Relaxed point defects in Mg4CdTe5 (P3m1)

Each is one defect in a periodic cell, named by the atoms that it adds and removes. Nearby atoms may have rearranged, and its site needn't be the most stable one. Unless it was free, the lattice is the bulk crystal's, which may come from another functional.

One interstitial Ag atom (AgCd8Mg32Te40, net moment 0.6 μB), relaxed in r2SCAN+rVV10 with the lattice free:
81
Lattice="4.571 7.9172 0 4.571 -7.9172 0 0 0 -37.3435" pbc="T T T"
Te 4.57 -5.28 -36.446
Te 2.285 -1.322 -36.446
Te 6.856 -1.321 -36.444
Te 4.57 2.637 -36.446
Mg 4.572 -5.281 -33.654
Mg 2.285 -1.32 -33.654
Mg 6.856 -1.321 -33.653
Mg 4.569 2.636 -33.654
Te 4.571 -0.002 -32.737
Te 2.285 3.957 -32.737
Te 6.856 3.957 -32.747
Te 4.569 7.915 -32.737
Mg 6.856 3.957 -29.957
Mg 6.856 -3.956 -29.944
Mg 4.574 -0.004 -29.944
Mg 9.137 -0.004 -29.944
Te 4.567 -5.279 -29.039
Te 2.285 -1.325 -29.039
Te 6.856 -1.321 -29.017
Te 4.573 2.639 -29.039
Mg 4.564 -5.277 -26.25
Mg 2.285 -1.328 -26.25
Mg 6.856 -1.321 -26.217
Mg 4.576 2.64 -26.25
Te 0.01 0.005 -25.335
Te 4.559 0.005 -25.335
Te 2.285 3.944 -25.335
Te 6.856 3.957 -25.306
Mg 0.025 0.013 -22.543
Mg 4.544 0.013 -22.543
Mg 2.285 3.926 -22.543
Mg 6.856 3.957 -22.507
Te 6.856 -1.321 -21.768
Te 4.571 -5.28 -21.592
Te 2.285 -1.321 -21.592
Te 4.569 2.637 -21.592
Cd 6.856 -1.321 -18.961
Cd 4.567 -5.279 -18.758
Cd 2.285 -1.325 -18.758
Cd 4.573 2.639 -18.758
Te 6.856 -3.912 -17.772
Te 4.612 -0.026 -17.772
Te 9.099 -0.026 -17.772
Te 6.856 3.957 -17.743
Ag 2.285 1.318 -16.455
Mg 0.021 0.011 -14.937
Mg 4.548 0.011 -14.937
Mg 2.285 3.932 -14.937
Mg 6.856 3.957 -14.93
Te 6.856 -1.321 -14.082
Te 4.555 -5.272 -14.016
Te 2.285 -1.339 -14.016
Te 4.585 2.646 -14.016
Cd 6.856 -1.321 -11.256
Cd 4.56 -5.274 -11.186
Cd 2.285 -1.333 -11.186
Cd 4.58 2.643 -11.186
Te 6.856 -3.951 -10.225
Te 4.578 -0.007 -10.225
Te 9.133 -0.007 -10.225
Te 6.856 3.957 -10.175
Mg 6.856 -3.956 -7.43
Mg 4.574 -0.004 -7.43
Mg 9.137 -0.004 -7.43
Mg 6.856 3.957 -7.388
Te 4.577 -5.284 -6.514
Te 2.285 -1.313 -6.514
Te 6.856 -1.321 -6.515
Te 4.563 2.633 -6.514
Mg 4.573 -5.282 -3.722
Mg 2.285 -1.318 -3.722
Mg 6.856 -1.321 -3.722
Mg 4.567 2.636 -3.722
Te 4.571 -0.002 -2.806
Te 2.285 3.958 -2.806
Te 6.856 3.957 -2.813
Te 4.569 7.915 -2.806
Mg 4.57 -0.002 -0.015
Mg 2.285 3.957 -0.015
Mg 6.856 3.957 -0.019
Mg 4.57 7.915 -0.015

One interstitial H atom (Cd8HMg32Te40, net moment 1 μB), relaxed in r2SCAN+rVV10 with the lattice free:
81
Lattice="4.5746 7.9082 -0.0082 4.5614 -7.9006 0 0.0333 0.0194 -37.3063" pbc="T T T"
Te 4.582 -5.253 -36.412
Te 2.303 -1.306 -36.412
Te 6.869 -1.301 -36.416
Te 4.59 2.65 -36.416
Mg 4.583 -5.254 -33.618
Mg 2.303 -1.304 -33.618
Mg 6.87 -1.301 -33.622
Mg 4.59 2.65 -33.622
Te 6.867 -3.936 -32.706
Te 4.586 0.015 -32.706
Te 9.154 0.018 -32.711
Te 6.874 3.969 -32.71
Mg 6.873 -3.932 -29.912
Mg 4.592 0.019 -29.912
Mg 9.16 0.022 -29.917
Mg 6.879 3.972 -29.916
Te 4.59 -5.25 -28.996
Te 2.31 -1.299 -28.996
Te 6.878 -1.296 -28.998
Te 4.597 2.655 -28.997
Mg 4.591 -5.248 -26.203
Mg 2.311 -1.299 -26.203
Mg 6.879 -1.295 -26.204
Mg 4.598 2.656 -26.202
Te 2.309 -3.933 -25.284
Te 0.028 0.017 -25.287
Te 4.594 0.019 -25.288
Te 2.313 3.97 -25.288
Mg 2.317 -3.928 -22.488
Mg 0.035 0.021 -22.492
Mg 4.597 0.023 -22.492
Mg 2.317 3.971 -22.492
Te 4.598 -5.247 -21.583
Te 2.316 -1.294 -21.583
Te 6.887 -1.29 -21.604
Te 4.607 2.661 -21.604
Cd 4.603 -5.247 -18.754
Cd 2.318 -1.29 -18.755
Cd 6.909 -1.278 -18.781
Cd 4.584 2.647 -18.779
Te 2.303 -3.937 -17.774
Te 4.616 0.019 -17.787
Te 2.324 3.989 -17.787
Te 0.04 0.024 -17.746
H 3.089 1.784 -15.435
Mg 2.372 -3.898 -14.993
Mg 9.075 -0.028 -14.954
Mg 4.471 0.118 -14.999
Mg 2.338 3.813 -14.999
Te 6.756 -1.366 -14.158
Te 4.571 -5.296 -14.048
Te 2.26 -1.295 -14.048
Te 4.704 2.716 -13.911
Cd 6.83 -1.324 -11.352
Cd 4.547 -5.293 -11.23
Cd 2.251 -1.317 -11.23
Cd 4.544 2.623 -11.053
Te 9.087 -0.021 -10.252
Te 6.8 -3.927 -10.226
Te 4.561 -0.048 -10.226
Te 6.863 3.962 -10.211
Mg 9.106 -0.01 -7.455
Mg 6.821 -3.951 -7.432
Mg 4.55 -0.019 -7.432
Mg 6.844 3.951 -7.419
Te 4.549 -5.287 -6.522
Te 2.258 -1.318 -6.522
Te 6.834 -1.322 -6.515
Te 4.55 2.627 -6.541
Mg 4.545 -5.281 -3.728
Mg 2.261 -1.325 -3.728
Mg 6.831 -1.323 -3.723
Mg 4.549 2.626 -3.744
Te 6.829 -3.962 -2.817
Te 4.545 -0.006 -2.817
Te 9.115 -0.005 -2.814
Te 6.833 3.945 -2.827
Mg 6.833 -3.958 -0.023
Mg 4.551 -0.005 -0.023
Mg 9.12 -0.002 -0.021
Mg 6.838 3.948 -0.032

One interstitial Na atom (Cd8Mg32NaTe40), relaxed in r2SCAN+rVV10 with the lattice free:
81
Lattice="4.5839 7.9396 0 4.5839 -7.9396 0 0 0 -37.2712" pbc="T T T"
Te 4.584 -5.294 -36.399
Te 2.295 -1.328 -36.399
Te 6.879 -1.325 -36.385
Te 4.589 2.646 -36.399
Mg 4.585 -5.294 -33.6
Mg 2.295 -1.327 -33.6
Mg 6.879 -1.325 -33.589
Mg 4.588 2.645 -33.6
Te 2.295 -3.972 -32.699
Te 0.005 -0.001 -32.7
Te 4.585 -0.001 -32.7
Te 2.295 3.966 -32.7
Mg 2.295 -3.972 -29.901
Mg 0.003 -0.002 -29.902
Mg 4.586 -0.002 -29.902
Mg 2.295 3.967 -29.902
Te 4.587 -5.295 -29.003
Te 2.295 -1.325 -29.003
Te 6.879 -1.325 -29.005
Te 4.587 2.645 -29.003
Mg 4.587 -5.295 -26.206
Mg 2.295 -1.325 -26.206
Mg 6.879 -1.325 -26.207
Mg 4.586 2.644 -26.206
Te 2.295 -3.972 -25.308
Te 0.002 -0.002 -25.306
Te 4.587 -0.002 -25.306
Te 2.295 3.968 -25.306
Mg 2.295 -3.972 -22.512
Mg 0.003 -0.002 -22.509
Mg 4.587 -0.002 -22.509
Mg 2.295 3.968 -22.509
Te 4.585 -5.294 -21.619
Te 2.295 -1.326 -21.619
Te 6.879 -1.325 -21.62
Te 4.588 2.645 -21.619
Cd 4.584 -5.294 -18.788
Cd 2.295 -1.328 -18.788
Cd 6.879 -1.325 -18.788
Cd 4.589 2.646 -18.788
Te 2.295 -3.972 -17.786
Te 0.005 -0.001 -17.805
Te 4.585 -0.001 -17.805
Te 2.295 3.966 -17.805
Mg 2.295 -3.972 -15.024
Mg 6.879 -3.94 -15.042
Mg 4.614 -0.018 -15.042
Mg 9.143 -0.018 -15.042
Te 4.582 -5.293 -14.058
Te 2.295 -1.33 -14.058
Te 6.879 -1.325 -14.087
Te 4.591 2.647 -14.058
Na 2.295 1.321 -12.393
Cd 6.879 -1.325 -11.247
Cd 4.462 -5.223 -11.145
Cd 2.295 -1.469 -11.145
Cd 4.711 2.716 -11.145
Te 0.01 0.002 -10.267
Te 4.579 0.002 -10.267
Te 2.295 3.96 -10.267
Te 2.295 -3.972 -10.017
Mg 4.59 -0.004 -7.454
Mg 2.295 3.972 -7.454
Mg 4.583 7.936 -7.454
Mg 2.295 -3.972 -7.21
Te 6.879 -1.325 -6.555
Te 4.619 -5.314 -6.508
Te 2.295 -1.288 -6.508
Te 4.554 2.626 -6.508
Mg 4.601 -5.303 -3.708
Mg 2.295 -1.309 -3.708
Mg 6.879 -1.325 -3.747
Mg 4.572 2.636 -3.708
Te 2.295 -3.972 -2.842
Te 6.879 -3.961 -2.814
Te 4.596 -0.008 -2.814
Te 9.161 -0.008 -2.814
Mg 2.295 -3.972 -0.037
Mg 4.59 -0.004 -0.016
Mg 2.295 3.971 -0.016
Mg 4.583 7.936 -0.016

One interstitial B atom (BCd8Mg32Te40, net moment 1 μB), relaxed in r2SCAN+rVV10 with the lattice free:
81
Lattice="9.1012 0.0008 0.0103 4.5499 -7.9419 -0.0206 -0.0422 -0.1208 -37.4259" pbc="T T T"
Te 4.527 -5.458 -36.551
Te 9.076 -5.456 -36.546
Te 2.251 -1.487 -36.545
Te 6.803 -1.486 -36.534
Mg 4.522 -5.454 -33.756
Mg 9.074 -5.453 -33.751
Mg 2.248 -1.487 -33.747
Mg 6.799 -1.486 -33.739
Te 6.797 -4.128 -32.836
Te 11.348 -4.127 -32.826
Te 4.522 -0.154 -32.834
Te 9.073 -0.154 -32.828
Mg 6.793 -4.154 -30.04
Mg 11.345 -4.15 -30.026
Mg 4.52 -0.168 -30.041
Mg 9.069 -0.17 -30.034
Te 4.519 -5.485 -29.124
Te 9.067 -5.483 -29.12
Te 2.244 -1.504 -29.144
Te 6.792 -1.511 -29.138
Mg 2.244 -1.493 -26.354
Mg 4.519 -5.486 -26.322
Mg 9.058 -5.479 -26.318
Mg 6.787 -1.51 -26.349
Te 11.34 -4.129 -25.456
Te 6.785 -4.136 -25.412
Te 4.52 -0.189 -25.403
Te 9.059 -0.199 -25.403
Mg 11.328 -4.105 -22.668
Mg 6.804 -4.232 -22.609
Mg 9.045 -0.26 -22.605
Mg 4.528 -0.232 -22.603
Te 4.463 -5.535 -21.867
Te 9.117 -5.522 -21.812
Te 2.242 -1.512 -21.653
Te 6.78 -1.59 -21.612
Cd 4.61 -5.484 -19.057
Cd 8.746 -5.178 -19.013
Cd 2.304 -1.547 -18.792
Cd 6.737 -1.06 -18.849
B 6.675 -4.55 -18.472
Te 11.27 -4.23 -17.978
Te 8.937 -7.803 -17.88
Te 0.033 -0.106 -17.801
Te 5.968 -3.213 -17.018
Mg 2.374 -4.013 -15.193
Mg 9.111 -7.926 -15.075
Mg 4.606 -7.951 -15.011
Mg 6.897 -3.874 -14.44
Te 2.33 -1.395 -14.156
Te 9.211 -5.298 -14.098
Te 4.568 -5.337 -14.018
Te 6.852 -1.155 -13.905
Cd 9.156 -5.294 -11.264
Cd 2.322 -1.362 -11.328
Cd 4.542 -5.325 -11.195
Cd 6.85 -1.224 -11.084
Te 6.854 -3.947 -10.292
Te 4.654 -7.953 -10.211
Te 9.061 -7.91 -10.223
Te 2.294 -3.956 -10.224
Mg 6.857 -3.978 -7.487
Mg 4.596 -7.954 -7.422
Mg 9.111 -7.943 -7.429
Mg 2.3 -3.979 -7.428
Te 4.587 -5.306 -6.548
Te 9.118 -5.304 -6.534
Te 2.308 -1.353 -6.496
Te 6.848 -1.344 -6.545
Mg 4.578 -5.309 -3.751
Mg 9.119 -5.308 -3.738
Mg 2.301 -1.344 -3.707
Mg 6.848 -1.342 -3.745
Te 2.298 -3.991 -2.828
Te 6.846 -3.978 -2.825
Te 0.016 -0.009 -2.824
Te 4.579 -0.008 -2.814
Mg 2.295 -4.004 -0.033
Mg 6.844 -4 -0.03
Mg 0.017 -0.03 -0.027
Mg 4.572 -0.03 -0.018

One interstitial F atom (Cd8FMg32Te40), relaxed in r2SCAN+rVV10 with the lattice free:
81
Lattice="-4.533 -7.9255 -0.0188 -9.0659 0 0 0 -0.0878 -37.4654" pbc="T T T"
Mg -2.269 -4.045 -37.47
Te -9.065 -5.378 -36.559
Te -4.539 -5.378 -36.559
Te -6.802 -1.42 -36.551
Te -2.269 -1.413 -36.548
Mg -9.068 -5.372 -33.766
Mg -4.537 -5.372 -33.766
Mg -6.802 -1.41 -33.758
Mg -2.269 -1.408 -33.756
Te -6.802 -4.042 -32.839
Te -2.269 -4.043 -32.841
Te -4.536 -0.08 -32.83
Te -0.002 -0.08 -32.83
Mg -11.335 -4.06 -30.047
Mg -6.802 -4.06 -30.048
Mg -9.069 -0.102 -30.037
Mg -4.536 -0.102 -30.037
Te -9.068 -5.396 -29.132
Te -4.536 -5.396 -29.132
Te -6.802 -1.433 -29.113
Te -2.269 -1.433 -29.112
Mg -9.066 -5.391 -26.341
Mg -4.538 -5.391 -26.341
Mg -6.802 -1.426 -26.318
Mg -2.269 -1.425 -26.317
Te -11.335 -4.066 -25.417
Te -6.802 -4.063 -25.406
Te -9.068 -0.094 -25.393
Te -4.536 -0.094 -25.393
Mg -11.335 -4.091 -22.626
Mg -6.802 -4.086 -22.612
Mg -9.061 -0.101 -22.596
Mg -4.543 -0.101 -22.596
Te -9.07 -5.401 -21.679
Te -4.534 -5.401 -21.679
Te -6.802 -1.457 -21.707
Te -2.269 -1.457 -21.743
Cd -2.269 -1.547 -18.936
Cd -6.802 -1.41 -18.882
Cd -9.074 -5.422 -18.843
Cd -4.53 -5.422 -18.843
Te -9.124 -0.155 -17.914
Te -4.481 -0.155 -17.914
Te -11.335 -4.096 -17.788
Te -6.802 -4.055 -17.835
F -11.335 -6.976 -15.845
Mg -13.016 -7.67 -15.22
Mg -9.654 -7.67 -15.22
Mg -6.802 -4.08 -15.022
Mg -2.269 -3.775 -14.951
Te -2.269 -1.034 -14.328
Te -9.104 -5.205 -14.024
Te -4.5 -5.205 -14.024
Te -6.802 -1.581 -13.871
Cd -2.269 -1.253 -11.567
Cd -9.093 -5.257 -11.227
Cd -4.512 -5.257 -11.227
Cd -6.802 -1.354 -11.093
Te -9.022 -7.914 -10.267
Te -4.583 -7.914 -10.267
Te -2.269 -3.827 -10.282
Te -6.802 -4.003 -10.146
Mg -9.056 -7.905 -7.467
Mg -4.548 -7.905 -7.467
Mg -2.269 -3.909 -7.48
Mg -6.802 -3.963 -7.369
Te -9.099 -5.28 -6.527
Te -4.505 -5.28 -6.527
Te -6.802 -1.304 -6.533
Te -2.269 -1.304 -6.5
Mg -9.079 -5.269 -3.734
Mg -4.525 -5.269 -3.734
Mg -6.802 -1.301 -3.737
Mg -2.269 -1.302 -3.71
Te -9.073 -7.901 -2.813
Te -4.532 -7.901 -2.813
Te -6.802 -3.94 -2.824
Te -2.269 -3.935 -2.795
Mg -9.071 -7.92 -0.021
Mg -4.534 -7.92 -0.021
Mg -6.802 -3.958 -0.027

One interstitial C atom (CCd8Mg32Te40, net moment 2 μB), relaxed in r2SCAN+rVV10 with the lattice free:
81
Lattice="9.1652 0.0412 0.0091 4.5469 -7.8733 0.0003 -0.0373 -0.0196 -37.3939" pbc="T T T"
Te 4.498 -5.27 -36.519
Te 9.079 -5.252 -36.513
Te 2.225 -1.335 -36.519
Te 6.805 -1.315 -36.505
Mg 4.485 -5.275 -33.723
Mg 9.06 -5.262 -33.718
Mg 2.214 -1.344 -33.723
Mg 6.787 -1.325 -33.706
Te 6.77 -3.964 -32.796
Te 11.348 -3.942 -32.81
Te 4.493 -0.022 -32.796
Te 9.082 -0.001 -32.822
Mg 6.789 -3.964 -29.995
Mg 11.348 -3.941 -30.017
Mg 4.502 -0.004 -29.995
Mg 9.097 0.008 -30.032
Te 4.48 -5.277 -29.112
Te 9.08 -5.25 -29.054
Te 2.21 -1.347 -29.112
Te 6.813 -1.31 -29.139
Mg 6.828 -1.301 -26.355
Mg 4.444 -5.288 -26.321
Mg 2.182 -1.373 -26.321
Mg 9.008 -5.291 -26.233
Te 6.715 -3.925 -25.472
Te 4.498 -0.087 -25.472
Te 11.319 -3.959 -25.328
Te 9.088 0.003 -25.348
Mg 8.974 -7.689 -22.699
Mg 6.923 -4.119 -22.699
Mg 2.575 -3.762 -22.603
C 8.437 -5.62 -22.463
Mg 9.057 -0.014 -22.537
Te 6.729 -1.361 -21.762
Te 4.641 -5.295 -21.61
Te 2.268 -1.21 -21.608
Te 9.74 -4.931 -21.039
Cd 6.84 -1.293 -18.957
Cd 4.537 -5.283 -18.792
Cd 2.237 -1.298 -18.789
Cd 9.117 -5.228 -18.244
Te 9.084 -0.003 -17.789
Te 2.338 -3.897 -17.66
Te 6.753 -3.87 -17.729
Te 4.567 -0.084 -17.725
Mg 9.13 0.024 -14.979
Mg 2.295 -3.922 -14.875
Mg 6.817 -3.906 -14.931
Mg 4.569 -0.016 -14.928
Te 9.134 -5.223 -14.085
Te 4.566 -5.273 -14.033
Te 2.258 -1.28 -14.033
Te 6.866 -1.283 -14.022
Cd 4.539 -5.265 -11.207
Cd 9.115 -5.234 -11.249
Cd 2.253 -1.307 -11.207
Cd 6.844 -1.296 -11.197
Te 6.827 -3.94 -10.229
Te 11.399 -3.917 -10.238
Te 4.545 0.011 -10.229
Te 9.125 0.02 -10.198
Mg 6.833 -3.931 -7.432
Mg 11.411 -3.909 -7.438
Mg 4.556 0.012 -7.432
Mg 9.139 0.029 -7.406
Te 4.541 -5.244 -6.532
Te 9.127 -5.227 -6.527
Te 2.272 -1.316 -6.533
Te 6.847 -1.294 -6.527
Mg 4.526 -5.256 -3.736
Mg 9.11 -5.236 -3.731
Mg 2.254 -1.322 -3.736
Mg 6.835 -1.301 -3.732
Te 6.814 -3.938 -2.824
Te 11.396 -3.917 -2.818
Te 4.54 -0.001 -2.825
Te 9.122 0.019 -2.82
Mg 6.823 -3.93 -0.029
Mg 11.405 -3.911 -0.023
Mg 4.551 0.004 -0.029
Mg 9.131 0.025 -0.022

One interstitial N atom (Cd8Mg32NTe40, net moment 1 μB), relaxed in r2SCAN+rVV10 with the lattice free:
81
Lattice="-4.5637 -7.9173 0.0805 -9.1384 0.0063 0.0805 0.3253 0.1878 -37.2584" pbc="T T T"
Te -4.146 -5.042 -36.313
Te -6.446 -1.088 -36.298
Te -1.862 -1.084 -36.328
Te -8.715 -5.037 -36.248
Mg -8.683 -5.018 -33.455
Mg -4.114 -5.024 -33.531
Mg -6.438 -1.083 -33.509
Mg -1.83 -1.067 -33.535
Te -8.701 -7.672 -32.593
Te -6.377 -3.713 -32.553
Te -13.249 -7.633 -32.472
Te -10.968 -3.699 -32.53
Mg -8.728 -7.688 -29.82
Mg -6.304 -3.723 -29.754
Mg -13.22 -7.565 -29.673
Mg -10.945 -3.686 -29.737
Te -8.636 -5.046 -28.953
Te -1.83 -1.011 -29.034
Te -6.417 -1.071 -28.888
Te -4.017 -4.968 -28.685
Mg -1.903 -0.895 -26.288
Mg -8.571 -5.168 -26.207
Mg -6.503 -1.121 -26.097
Mg -4.05 -4.987 -25.816
Te -13.307 -7.676 -25.056
Te -8.781 -7.719 -25.109
Te -6.444 -3.742 -25.137
Te -10.238 -3.277 -24.925
N -2.777 -4.252 -24.441
Mg -2.611 -4.156 -22.405
Mg -6.981 -3.961 -22.363
Mg -0.063 -0.121 -22.443
Mg -4.541 0.012 -22.357
Te -9.291 -5.266 -21.463
Te -2.348 -1.469 -21.543
Te -6.854 -1.323 -21.486
Te -4.834 -5.44 -21.373
Cd -2.351 -1.388 -18.72
Cd -6.889 -1.344 -18.656
Cd -4.687 -5.355 -18.566
Cd -9.222 -5.309 -18.64
Te -2.368 -4.016 -17.685
Te -0.058 -0.088 -17.707
Te -4.6 -0.022 -17.691
Te -6.95 -3.973 -17.627
Mg -2.335 -3.997 -14.894
Mg -4.607 -0.026 -14.896
Mg -0.046 -0.049 -14.918
Mg -6.91 -3.982 -14.838
Te -4.615 -5.313 -13.977
Te -2.327 -1.356 -14.005
Te -6.881 -1.339 -13.963
Te -9.183 -5.304 -13.925
Cd -4.583 -5.295 -11.154
Cd -2.298 -1.337 -11.184
Cd -9.152 -5.288 -11.103
Cd -6.862 -1.328 -11.141
Te -2.291 -3.972 -10.177
Te -4.569 -0.005 -10.174
Te -0.004 -0.01 -10.219
Te -6.855 -3.965 -10.139
Mg -2.264 -3.956 -7.388
Mg -4.55 0.007 -7.386
Mg 0.019 0.003 -7.429
Mg -6.832 -3.952 -7.348
Te -4.541 -5.27 -6.452
Te -6.827 -1.308 -6.452
Te -2.258 -1.312 -6.492
Te -9.11 -5.267 -6.411
Mg -4.511 -5.253 -3.663
Mg -6.798 -1.291 -3.663
Mg -2.234 -1.295 -3.702
Mg -9.083 -5.254 -3.622
Te -13.641 -7.883 -2.657
Te -9.072 -7.886 -2.68
Te -11.356 -3.923 -2.692
Te -6.79 -3.928 -2.737
Mg -13.62 -7.871 0.131
Mg -9.05 -7.874 0.114
Mg -11.328 -3.906 0.097
Mg -6.769 -3.916 0.05

One interstitial P atom (Cd8Mg32PTe40, net moment 1 μB), relaxed in r2SCAN+rVV10 with the lattice free:
81
Lattice="4.559 7.8964 0 4.5616 -7.8979 -0.0278 0.1124 -0.0647 -37.6297" pbc="T T T"
Mg 9.171 -0.053 -37.626
Te 4.612 -5.311 -36.733
Te 2.34 -1.374 -36.722
Te 6.886 -1.372 -36.733
Te 4.611 2.579 -36.724
Mg 4.621 -5.321 -33.937
Mg 2.343 -1.376 -33.926
Mg 6.899 -1.375 -33.937
Mg 4.62 2.574 -33.927
Te 6.906 -4.01 -33.028
Te 4.623 -0.059 -33.013
Te 9.185 -0.061 -33.03
Te 6.902 3.888 -33.013
Mg 6.914 -4.014 -30.233
Mg 4.631 -0.064 -30.218
Mg 9.193 -0.066 -30.232
Mg 6.91 3.884 -30.218
Te 4.635 -5.329 -29.314
Te 2.355 -1.383 -29.297
Te 6.913 -1.383 -29.314
Te 4.634 2.566 -29.295
Mg 4.645 -5.33 -26.518
Mg 2.369 -1.39 -26.501
Mg 6.918 -1.392 -26.518
Mg 4.644 2.56 -26.498
Te 4.648 -0.073 -25.582
Te 2.367 3.875 -25.57
Te 6.926 3.874 -25.582
Te 4.644 7.825 -25.601
Mg 0.089 -0.074 -22.813
Mg 4.657 -0.067 -22.78
Mg 2.384 3.865 -22.77
Mg 6.926 3.863 -22.78
Te 4.661 -5.354 -21.91
Te 2.364 -1.387 -21.911
Te 6.947 -1.393 -21.91
Te 4.657 2.553 -21.852
Cd 4.687 -5.377 -19.087
Cd 2.338 -1.372 -19.093
Cd 6.98 -1.404 -19.087
Cd 4.677 2.541 -19.002
Te 2.43 -4.004 -18.117
Te 4.663 -0.137 -18.117
Te 2.375 3.871 -18.053
Te 0.101 -0.081 -17.956
Mg 4.71 -0.038 -15.32
P 4.641 2.562 -15.279
Mg 6.927 3.803 -15.32
Mg 2.452 3.826 -15.228
Mg 0.132 -0.099 -15.122
Te 4.702 -5.327 -14.27
Te 6.944 -1.442 -14.27
Te 2.442 -1.432 -14.248
Te 5.438 2.102 -13.031
Cd 4.39 -5.283 -11.448
Cd 2.245 -1.319 -11.414
Cd 6.75 -1.195 -11.447
Cd 4.267 2.778 -10.588
Te 9.076 0.001 -10.383
Te 6.498 -3.774 -10.221
Te 4.464 -0.048 -10.158
Te 6.813 4.02 -10.157
Mg 9.048 0.018 -7.563
Mg 6.701 -3.892 -7.431
Mg 4.485 -0.02 -7.374
Mg 6.799 3.988 -7.374
Te 4.461 2.666 -6.57
Te 4.485 -5.291 -6.512
Te 2.171 -1.276 -6.494
Te 6.805 -1.273 -6.512
Mg 4.478 2.656 -3.762
Mg 4.489 -5.262 -3.719
Mg 2.197 -1.291 -3.702
Mg 6.781 -1.29 -3.719
Te 6.771 -3.932 -2.829
Te 4.492 0.026 -2.822
Te 9.052 0.015 -2.785
Te 6.762 3.959 -2.822
Mg 6.779 -3.937 -0.031
Mg 4.498 0.017 -0.023
Mg 6.773 3.958 -0.023

One interstitial Cl atom (Cd8ClMg32Te40), relaxed in r2SCAN+rVV10 with the lattice free:
81
Lattice="4.5571 7.8932 0 4.5571 -7.8932 0 0 0.0001 -37.571" pbc="T T T"
Mg 0.002 0.002 -37.566
Mg 4.557 0.002 -37.566
Mg 2.279 3.947 -37.566
Te 4.555 -5.259 -36.651
Te 2.279 -1.318 -36.651
Te 4.561 2.634 -36.651
Te 6.837 -1.314 -36.648
Mg 4.558 -5.261 -33.857
Mg 2.279 -1.314 -33.857
Mg 6.837 -1.314 -33.856
Mg 4.558 2.632 -33.857
Te 2.279 -3.945 -32.941
Te 0.001 0.001 -32.934
Te 4.558 0.001 -32.934
Te 2.279 3.948 -32.934
Mg 2.279 -3.945 -30.151
Mg 6.837 -3.941 -30.14
Mg 4.562 -0.001 -30.14
Mg 9.111 -0.001 -30.14
Te 4.556 -5.26 -29.228
Te 2.279 -1.317 -29.228
Te 6.837 -1.314 -29.204
Te 4.56 2.633 -29.228
Mg 4.553 -5.258 -26.437
Mg 2.279 -1.321 -26.437
Mg 6.837 -1.314 -26.403
Mg 4.563 2.635 -26.437
Te 2.279 -3.945 -25.488
Te 0.013 0.008 -25.513
Te 4.546 0.008 -25.513
Te 2.279 3.934 -25.513
Mg 2.279 -3.945 -22.688
Mg 0.042 0.025 -22.718
Mg 4.517 0.025 -22.718
Mg 2.279 3.901 -22.718
Te 6.837 -1.314 -21.976
Te 4.552 -5.258 -21.75
Te 2.279 -1.321 -21.75
Te 4.564 2.635 -21.75
Cd 6.837 -1.314 -19.208
Cd 4.59 -5.28 -18.901
Cd 2.279 -1.277 -18.901
Cd 4.526 2.614 -18.901
Te 6.837 -3.824 -17.991
Te 4.663 -0.06 -17.991
Te 9.01 -0.06 -17.991
Te 2.279 -3.945 -17.877
Cl 2.279 1.317 -16.056
Mg 0.198 0.115 -15.109
Mg 4.361 0.115 -15.109
Mg 2.279 3.72 -15.109
Mg 2.279 -3.945 -15.048
Te 6.837 -1.314 -14.35
Te 4.458 -5.203 -13.95
Te 2.279 -1.43 -13.95
Te 4.658 2.69 -13.95
Cd 6.837 -1.314 -11.568
Cd 4.541 -5.251 -11.166
Cd 2.279 -1.334 -11.166
Cd 4.575 2.642 -11.166
Te 6.837 -3.876 -10.258
Te 4.618 -0.033 -10.258
Te 9.055 -0.033 -10.258
Te 2.279 -3.945 -10.101
Mg 6.837 -3.925 -7.456
Mg 4.576 -0.009 -7.456
Mg 9.097 -0.009 -7.456
Mg 2.279 -3.945 -7.326
Te 4.582 -5.275 -6.513
Te 2.279 -1.286 -6.513
Te 6.837 -1.314 -6.494
Te 4.534 2.618 -6.513
Mg 4.567 -5.266 -3.719
Mg 2.279 -1.304 -3.719
Mg 6.837 -1.314 -3.703
Mg 4.549 2.627 -3.719
Te 2.279 -3.946 -2.814
Te 0.001 0.001 -2.787
Te 4.558 0.001 -2.787
Te 2.279 3.948 -2.787
Mg 2.279 -3.946 -0.015
